Relaxed structures: P-3m1 Mg3Sb2(10-11) on R-3c Al2O3(0001)

2 cells of Mg3Sb2(10-11) on 4 of Al2O3(0001), with [1-210] along [1-210]; the film is strained by +4.2% and +0.1% in the plane and −2.4% along its normal. The learned potential PET-MAD placed the film on the substrate, for up to three pairs of terminations. DFT then relaxed up to 6 Å on each side of the interface, with the rest of the substrate held and the rest of the film rigid, and the same atoms of each slab alone.

The interface (64 Al, 42 Mg, 96 O and 28 Sb atoms), relaxed in r2SCAN+rVV10:
230
Lattice="4.7491 0 0 0 16.4512 0 0 0 53.76" pbc="T T F"
Al 0.001 2.742 7.037
Al 2.375 6.855 7.037
Al 0.001 10.968 7.037
Al 2.375 15.081 7.037
O 3.249 0.062 7.23
O 0.804 1.268 7.23
O 3.071 2.781 7.229
O 0.875 4.175 7.23
O 3.178 5.381 7.23
O 0.697 6.894 7.229
O 3.249 8.288 7.23
O 0.804 9.494 7.23
O 3.071 11.007 7.229
O 0.875 12.4 7.23
O 3.178 13.606 7.23
O 0.697 15.12 7.229
Al 2.375 1.37 8.113
Al 0 5.483 8.113
Al 2.375 9.595 8.113
Al 0 13.708 8.113
Al 0 0 8.376
Al 2.375 4.112 8.376
Al 0 8.225 8.376
Al 2.375 12.338 8.376
O 1.637 0.089 9.377
O 3.853 1.371 9.378
O 1.634 2.649 9.376
O 4.012 4.202 9.377
O 1.478 5.484 9.378
O 4.009 6.762 9.376
O 1.637 8.315 9.377
O 3.853 9.596 9.378
O 1.634 10.875 9.376
O 4.012 12.427 9.377
O 1.478 13.709 9.378
O 4.009 14.988 9.376
Al 0 2.741 10.251
Al 2.375 6.854 10.251
Al 0 10.967 10.251
Al 2.375 15.079 10.251
Al 2.374 1.371 10.708
Al 0 5.484 10.708
Al 2.374 9.597 10.708
Al 0 13.709 10.708
O 0.727 1.482 11.554
O 3.295 2.742 11.554
O 0.727 4.001 11.554
O 3.102 5.595 11.554
O 0.92 6.855 11.554
O 3.102 8.114 11.554
O 0.727 9.708 11.554
O 3.295 10.967 11.554
O 0.727 12.227 11.554
O 3.102 13.821 11.554
O 0.92 15.08 11.554
O 3.102 16.34 11.554
Al 0 0 12.392
Al 2.375 4.113 12.392
Al 0 8.226 12.392
Al 2.375 12.338 12.392
Al 0 2.742 12.874
Al 2.375 6.855 12.874
Al 0 10.967 12.874
Al 2.375 15.08 12.874
O 1.454 0 13.713
O 4.022 1.26 13.713
O 1.647 2.853 13.713
O 3.829 4.113 13.713
O 1.647 5.372 13.713
O 4.022 6.966 13.713
O 1.454 8.226 13.713
O 4.022 9.485 13.713
O 1.647 11.079 13.713
O 3.829 12.338 13.713
O 1.647 13.598 13.713
O 4.022 15.192 13.713
Al 2.375 1.371 14.551
Al 0 5.484 14.551
Al 2.375 9.596 14.551
Al 0 13.709 14.551
Al 0 0 15.033
Al 2.375 4.113 15.033
Al 0 8.226 15.033
Al 2.375 12.338 15.033
O 3.102 0.111 15.871
O 0.92 1.371 15.871
O 3.102 2.631 15.871
O 0.727 4.224 15.871
O 3.295 5.484 15.871
O 0.727 6.743 15.871
O 3.102 8.337 15.871
O 0.92 9.596 15.871
O 3.102 10.856 15.871
O 0.727 12.45 15.871
O 3.295 13.709 15.871
O 0.727 14.969 15.871
Al 0 2.742 16.709
Al 2.375 6.855 16.709
Al 0 10.967 16.709
Al 2.375 15.08 16.709
Al 2.375 1.371 17.192
Al 0 5.484 17.192
Al 2.375 9.596 17.192
Al 0 13.709 17.192
O 4.022 1.482 18.03
O 1.454 2.742 18.03
O 4.022 4.001 18.03
O 1.647 5.595 18.03
O 3.829 6.855 18.03
O 1.647 8.114 18.03
O 4.022 9.708 18.03
O 1.454 10.967 18.03
O 4.022 12.227 18.03
O 1.647 13.821 18.03
O 3.829 15.08 18.03
O 1.647 16.34 18.03
Al 4.747 0.009 18.867
Al 2.377 4.104 18.87
Al 0.003 8.231 18.862
Al 2.372 12.331 18.867
Al 2.381 6.864 19.339
Al 2.368 15.091 19.344
Al 0.005 2.733 19.358
Al 4.744 10.953 19.358
O 0.74 1.262 20.178
O 3.12 2.853 20.211
O 0.921 4.136 20.191
O 3.111 5.382 20.22
O 0.737 6.939 20.179
O 3.283 8.216 20.208
O 0.748 9.486 20.183
O 3.102 11.074 20.218
O 0.903 12.349 20.184
O 3.093 13.613 20.218
O 0.712 15.162 20.194
O 3.277 16.445 20.219
Al 0.018 5.479 21.054
Al 4.739 13.692 21.058
Al 2.371 1.39 21.212
Al 2.364 9.607 21.224
Al 0.008 8.234 21.44
Al 4.734 0.012 21.458
Al 2.402 4.105 21.499
Al 2.357 12.319 21.489
O 1.555 0.11 22.294
O 1.661 2.714 22.311
O 4.096 6.749 22.338
O 1.56 8.317 22.333
O 3.868 9.509 22.337
O 1.611 10.938 22.349
O 3.881 1.302 22.373
O 4.015 4.188 22.406
O 1.535 5.472 22.429
O 3.973 12.432 22.379
O 1.476 13.682 22.372
O 4.035 14.995 22.424
Al 2.437 6.942 22.822
Al 2.339 15.156 22.819
Al 0.05 2.656 22.924
Al 4.713 10.888 22.92
Mg 0.034 5.416 23.812
Mg 0.011 13.649 23.814
Sb 2.838 6.932 25.474
Sb 1.972 15.178 25.465
Sb 0.392 3.033 25.623
Sb 4.484 11.249 25.622
Mg 4.268 0.398 25.776
Mg 0.534 8.592 25.81
Mg 2.07 12.469 26.447
Mg 2.802 4.229 26.466
Mg 3.481 7.16 28.184
Mg 1.319 15.387 28.172
Sb 3.695 0.426 28.77
Sb 1.107 8.651 28.776
Mg 1.05 2.529 29.172
Mg 3.766 10.764 29.183
Sb 3.504 4.547 29.385
Sb 1.31 12.773 29.373
Mg 1.217 6.024 30.114
Mg 3.591 14.25 30.114
Mg 3.593 0.803 31.54
Mg 1.219 9.029 31.54
Sb 1.215 2.287 32.13
Sb 3.589 10.512 32.13
Mg 3.594 4.365 32.517
Mg 1.22 12.591 32.517
Sb 1.219 6.439 32.904
Sb 3.594 14.665 32.904
Mg 3.591 7.924 33.494
Mg 1.217 16.15 33.494
Mg 1.219 2.704 34.919
Mg 3.593 10.929 34.919
Sb 3.589 4.187 35.51
Sb 1.215 12.412 35.51
Mg 1.22 6.266 35.897
Mg 3.594 14.491 35.897
Sb 1.219 0.114 36.284
Sb 3.594 8.34 36.284
Mg 3.591 1.599 36.873
Mg 1.217 9.825 36.873
Mg 3.593 4.604 38.299
Mg 1.219 12.83 38.299
Sb 1.215 6.087 38.889
Sb 3.589 14.313 38.889
Mg 3.594 8.166 39.277
Mg 1.22 16.392 39.277
Sb 3.594 2.015 39.664
Sb 1.219 10.24 39.664
Mg 1.217 3.499 40.253
Mg 3.591 11.725 40.253
Mg 1.219 6.504 41.679
Mg 3.593 14.73 41.679
Sb 3.589 7.988 42.269
Sb 1.215 16.213 42.269
Mg 3.606 1.781 42.744
Mg 1.231 10.007 42.744
Sb 1.218 3.941 43.005
Sb 3.593 12.167 43.005
Mg 3.595 5.423 43.675
Mg 1.221 13.648 43.675
Mg 1.225 0.197 45.052
Mg 3.6 8.423 45.052
Sb 3.597 1.657 45.791
Mg 1.234 3.642 45.814
Sb 1.223 9.882 45.791
Mg 3.608 11.868 45.814
Sb 3.598 5.737 46.507
Sb 1.223 13.963 46.507
Mg 1.222 7.207 46.752
Mg 3.596 15.433 46.752

The strained slab of P-3m1 Mg3Sb2(10-11) alone (42 Mg and 28 Sb atoms), relaxed in r2SCAN+rVV10:
70
Lattice="4.7491 0 0 0 16.4512 0 0 0 35.84" pbc="T T F"
Mg 0.766 5.31 7
Mg 4.04 13.536 6.999
Sb 3.138 6.676 7.288
Sb 1.668 14.902 7.287
Sb 0.721 2.669 8.01
Sb 4.086 10.895 8.01
Mg 3.036 0.878 8.089
Mg 1.771 9.104 8.09
Mg 3.101 4.142 8.819
Mg 1.705 12.369 8.82
Mg 3.622 7.081 10.1
Mg 1.182 15.307 10.099
Sb 3.57 0.311 10.834
Sb 1.233 8.536 10.834
Mg 0.899 2.489 11.11
Mg 3.909 10.714 11.11
Sb 3.548 4.561 11.573
Sb 1.256 12.788 11.572
Mg 1.214 6.002 12.164
Mg 3.589 14.228 12.164
Mg 3.591 0.782 13.59
Mg 1.216 9.007 13.59
Sb 1.212 2.265 14.18
Sb 3.587 10.49 14.18
Mg 3.592 4.343 14.567
Mg 1.217 12.569 14.567
Sb 1.217 6.418 14.954
Sb 3.591 14.643 14.954
Mg 3.589 7.903 15.543
Mg 1.214 16.128 15.543
Mg 1.216 2.682 16.969
Mg 3.591 10.908 16.969
Sb 3.587 4.165 17.559
Sb 1.212 12.391 17.559
Mg 1.217 6.244 17.947
Mg 3.592 14.469 17.947
Sb 1.217 0.092 18.334
Sb 3.591 8.318 18.334
Mg 3.589 1.577 18.923
Mg 1.214 9.803 18.923
Mg 3.591 4.582 20.349
Mg 1.216 12.808 20.349
Sb 1.212 6.066 20.939
Sb 3.587 14.291 20.939
Mg 3.592 8.144 21.327
Mg 1.217 16.37 21.327
Sb 3.591 1.993 21.713
Sb 1.217 10.218 21.713
Mg 1.214 3.478 22.303
Mg 3.589 11.703 22.303
Mg 1.216 6.483 23.729
Mg 3.591 14.708 23.729
Sb 3.587 7.966 24.319
Sb 1.212 16.192 24.319
Mg 3.603 1.76 24.794
Mg 1.229 9.985 24.794
Sb 1.216 3.92 25.055
Sb 3.59 12.145 25.055
Mg 3.593 5.401 25.724
Mg 1.218 13.626 25.724
Mg 1.223 0.175 27.102
Mg 3.597 8.401 27.102
Sb 3.595 1.635 27.841
Sb 1.22 9.86 27.841
Mg 1.231 3.62 27.864
Mg 3.606 11.846 27.864
Sb 3.595 5.715 28.557
Sb 1.221 13.941 28.557
Mg 1.219 7.185 28.802
Mg 3.594 15.411 28.802
